Relaxed structures: CdMn2Br6

Sheets with different numbers of (0001) layers were taken from layered CdMn2Br6, stacked as in the bulk. Each sheet stands free in vacuum, and its atoms and in-plane lattice relaxed.

CdMn2Br6 (P-31m), spin-polarized, relaxed in rVV10:
{"group": "P-31m", "cell": {"a": 6.82, "c": 6.195}, "sites": [["Br", "6k", 0, 0.3452, 0.2499], ["Cd", "1a", 0, 0, 0], ["Mn", "2c", "1/3", "2/3", 0]]}

A sheet of CdMn2Br6 (P-31m), 1 layer, spin-polarized, relaxed in r2SCAN+rVV10:
9
Lattice="6.7299 0 0 -3.3649 5.8282 0 0 0 16.0962" pbc="T T F"
Br 2.312 0 6.515
Br -1.156 2.002 6.515
Br 2.209 3.826 6.515
Cd 0 0 8.048
Mn 3.365 1.943 8.048
Mn 0 3.885 8.048
Br 4.418 0 9.581
Br 1.156 2.002 9.581
Br -2.209 3.826 9.581

A sheet of CdMn2Br6 (P-31m), 1 layer, spin-polarized, relaxed in rVV10:
9
Lattice="6.8067 0 0 -3.4034 5.8948 0 0 0 16.0962" pbc="T T F"
Br 2.353 0 6.493
Br -1.176 2.037 6.493
Br 2.227 3.857 6.493
Cd 0 0 8.048
Mn 3.403 1.965 8.048
Mn 0 3.93 8.048
Br 4.454 0 9.603
Br 1.176 2.037 9.603
Br -2.227 3.857 9.603

A sheet of CdMn2Br6 (P-31m), 2 layers, spin-polarized, relaxed in r2SCAN+rVV10:
18
Lattice="6.7307 0 0 -3.3653 5.8289 0 0 0 22.2916" pbc="T T F"
Br 2.314 0 6.473
Br -1.157 2.004 6.473
Br 2.208 3.825 6.473
Cd 0 0 8.002
Mn 3.365 1.943 8.008
Mn 0 3.886 8.008
Br 4.422 0 9.537
Br 1.154 1.999 9.537
Br -2.211 3.83 9.537
Br 2.309 0 12.754
Br -1.154 1.999 12.754
Br 2.211 3.83 12.754
Cd 0 0 14.29
Mn 3.365 1.943 14.284
Mn 0 3.886 14.284
Br 4.417 0 15.818
Br 1.157 2.004 15.818
Br -2.208 3.825 15.818

A sheet of CdMn2Br6 (P-31m), 2 layers, spin-polarized, relaxed in rVV10:
18
Lattice="6.8119 0 0 -3.406 5.8993 0 0 0 22.2916" pbc="T T F"
Br 2.358 0 6.482
Br -1.179 2.042 6.482
Br 2.227 3.857 6.482
Cd 0 0 8.029
Mn 3.406 1.966 8.038
Mn 0 3.933 8.038
Br 4.463 0 9.587
Br 1.174 2.034 9.587
Br -2.232 3.865 9.587
Br 2.349 0 12.705
Br -1.174 2.034 12.705
Br 2.232 3.865 12.705
Cd 0 0 14.263
Mn 3.406 1.966 14.253
Mn 0 3.933 14.253
Br 4.454 0 15.81
Br 1.179 2.042 15.81
Br -2.227 3.857 15.81
